Relaxed surfaces of RbNbBeO4 (P31c)

Miller indices refer to the conventional cell with roughly a = 5.3 Å, c = 9.2 Å. A slab's termination, or an adsorbate's site, needn't be the most stable one. Unless it was free, the lattice is the bulk crystal's, which may come from another functional.

A (0001) slab (4 Be, 4 Nb, 16 O and 4 Rb atoms), relaxed in r2SCAN with the first 14 atoms held:
28
Lattice="5.3649 0 0 -2.6824 4.6461 0 0 0 32.7302" pbc="T T F"
Be 2.682 1.549 12.528
O 3.256 0.106 13.043
O 1.146 1.773 13.043
O 3.645 2.767 13.043
Nb 0 3.097 13.622
O 0 3.097 15.466
Rb 0 0 15.623
Be 0 3.097 17.107
O 0.963 1.879 17.621
O -1.536 2.873 17.621
O 0.574 4.54 17.621
Nb 2.682 1.549 18.2
O 2.682 1.549 20.045
Rb 0 0 20.202
Be 0 3.097 8.458
O 0.939 1.889 8.55
O -1.516 2.889 8.55
O 0.577 4.515 8.55
Nb 2.682 1.549 9.05
O 2.682 1.549 10.878
Rb 0 0 11.064
Be 2.682 1.549 21.711
O 3.301 0.121 22.207
O 1.136 1.727 22.207
O 3.61 2.799 22.207
Nb 0 3.097 22.759
Rb 0 0 24.531
O 0 3.097 24.566

A (10-10) slab (6 Be, 6 Nb, 24 O and 6 Rb atoms), relaxed in r2SCAN:
42
Lattice="5.3649 0 0 0 9.1568 0 0 0 30.9378" pbc="T T F"
O 0.587 3.629 8.474
O 0.577 6.94 8.853
O 3.589 5.043 9.34
Nb 0.012 5.073 9.316
Be 0.436 8.223 9.417
Rb 2.54 2.718 10.172
O 0.466 0.113 10.423
Rb 2.72 6.89 11.017
O 0.553 4.862 11.123
Nb 0.009 0.65 12.216
O 0.079 2.462 12.312
Be 5.362 4.15 12.43
O 3.702 0.013 12.603
O 3.783 4.472 12.754
O 1.171 9.099 13.433
O 0.906 4.596 13.75
Be 2.703 8.64 13.816
O 2.713 7.002 13.906
Nb 2.645 5.147 14.018
O 3.209 0.085 15.225
Rb 5.313 7.197 15.422
Rb 5.313 2.619 15.516
O 3.209 4.663 15.712
Nb 2.645 0.568 16.919
O 2.713 2.424 17.032
Be 2.703 4.062 17.122
O 0.906 0.018 17.188
O 1.171 4.521 17.505
O 3.783 9.05 18.184
O 3.702 4.591 18.335
Be 5.362 8.729 18.508
O 0.079 7.04 18.625
Nb 0.009 5.228 18.722
O 0.553 0.283 19.815
Rb 2.72 2.311 19.921
O 0.466 4.691 20.515
Rb 2.54 7.297 20.766
Be 0.436 3.645 21.521
Nb 0.012 0.495 21.621
O 3.589 0.464 21.598
O 0.577 2.362 22.085
O 0.587 8.208 22.463

A (11-20) slab (8 Be, 8 Nb, 32 O and 8 Rb atoms), relaxed in r2SCAN with the first 22 atoms held:
56
Lattice="9.1568 0 0 0 9.2923 0 0 0 26.813" pbc="T T F"
Nb 0.544 1.549 12.352
O 2.389 1.549 12.352
Be 4.029 1.549 12.352
Rb 2.546 4.646 12.352
Rb 7.124 4.646 12.352
Nb 5.123 7.744 12.352
O 6.967 7.744 12.352
Be 8.608 7.744 12.352
O 4.544 0.106 12.926
O 9.122 9.186 12.926
O 4.544 2.767 13.315
O 9.122 6.525 13.315
O 9.122 2.873 13.498
O 4.544 6.42 13.498
Rb 2.546 0 15.035
Rb 7.124 0 15.035
Nb 5.123 3.097 15.035
O 6.967 3.097 15.035
Be 8.608 3.097 15.035
Nb 0.544 6.195 15.035
O 2.389 6.195 15.035
Be 4.029 6.195 15.035
O 4.392 2.351 8.123
O 8.97 6.941 8.123
Rb 2.741 0.225 9.314
Rb 7.32 9.068 9.314
O 6.998 2.93 9.527
O 2.42 6.363 9.527
Nb 5.11 3.02 9.582
Nb 0.532 6.272 9.582
Be 8.445 3.147 9.946
Be 3.867 6.145 9.946
O 9.102 4.525 10.073
O 4.523 4.767 10.073
O 9.145 1.899 10.605
O 4.567 7.393 10.605
O 4.555 1.801 10.866
O 9.134 7.491 10.866
O 9.097 4.561 15.601
O 4.518 4.732 15.601
O 0.008 1.883 15.946
O 4.586 7.409 15.946
O 4.619 1.77 16.24
O 0.041 7.522 16.24
Be 3.882 1.19 17.498
Be 8.46 8.102 17.498
Nb 0.577 1.648 17.703
O 2.461 1.713 17.682
Nb 5.155 7.644 17.703
O 7.04 7.579 17.682
Rb 7.083 4.615 17.922
Rb 2.505 4.677 17.922
O 4.458 0.003 18.238
O 9.036 9.29 18.238
O 0.031 3.049 18.655
O 4.61 6.244 18.655

A (10-11) slab (12 Be, 12 Nb, 48 O and 12 Rb atoms), relaxed in r2SCAN with the first 32 atoms held:
84
Lattice="10.6127 0 0 -2.712 10.3814 0 0 0 28.3492" pbc="T T F"
Be 0.764 0.2 12.093
Rb 3.435 3.67 12.113
Be -0.592 5.39 12.093
Rb 2.079 8.861 12.113
O 0.722 1.776 12.526
O -0.634 6.967 12.526
O 6.028 0.982 12.922
O 4.672 6.173 12.922
O -0.438 4.435 13.412
O -1.794 9.626 13.412
Nb 0.352 2.864 13.969
Nb -1.004 8.055 13.969
Rb 7.385 4.702 14.184
Rb 6.029 9.892 14.184
Nb 5.658 1.478 14.66
O 4.579 2.974 14.692
Nb 4.302 6.669 14.66
O 3.223 8.164 14.692
O 1.943 3.28 14.804
O 0.587 8.471 14.804
O 9.886 1.99 15.183
O 8.53 7.18 15.183
O 7.25 1.894 15.494
Be 3.359 3.65 15.546
O 5.894 7.085 15.494
Be 2.003 8.841 15.546
O 4.869 0.087 15.578
O 3.513 5.278 15.578
Be 8.665 2.264 16.237
Be 7.309 7.454 16.237
Rb 2.079 0.543 16.256
Rb 0.723 5.734 16.256
Rb 5.03 6.381 8
O 0.432 10.275 8.272
O 2.3 5.173 8.417
Be 0.736 8.898 8.47
O 7.351 4.392 8.873
O 5.971 9.012 8.99
O 0.82 7.636 9.13
O 2.151 2.455 9.765
Rb -0.624 2.767 9.814
Nb 1.728 6.059 9.813
Nb 2.988 0.916 9.926
Rb 8.555 7.846 10.05
O 7.284 0.912 10.519
Nb 6.974 4.668 10.584
O 5.884 6.193 10.613
Nb 5.633 9.768 10.577
O 4.621 1.187 10.727
O 3.236 6.604 10.737
O 0.585 5.134 10.979
O -0.688 10.242 11.121
Be 6.077 1.618 11.292
Be 4.699 6.899 11.418
O 7.265 10.215 11.383
O 6.191 3.216 11.473
O 8.566 5.066 11.48
O 4.853 8.481 11.7
O 7.284 9.071 16.66
O 8.673 3.775 16.802
O 3.254 3.152 17.151
O 1.833 8.373 17.237
O 8.781 1.16 17.596
O 7.551 6.578 17.598
Nb 6.769 9.968 18.123
Rb 5.849 1.995 18.246
Nb 8.28 4.949 18.169
Rb 4.833 5.949 18.161
Nb 2.605 3.49 18.856
O 1.826 5.233 18.947
Nb 1.37 8.86 18.91
O 0.205 10.276 18.929
O 6.996 4.286 19.196
O 5.594 8.871 19.222
O -2.366 10.101 19.249
Be 1.587 0.612 19.318
O -0.839 5.389 19.252
O 1.485 2.09 19.41
Be 0.563 5.925 19.406
Be 4.281 9.182 19.665
O 0.612 7.449 19.81
O 4.051 3.518 19.857
O 2.907 9.463 19.878
Rb 8.376 7.543 20.465
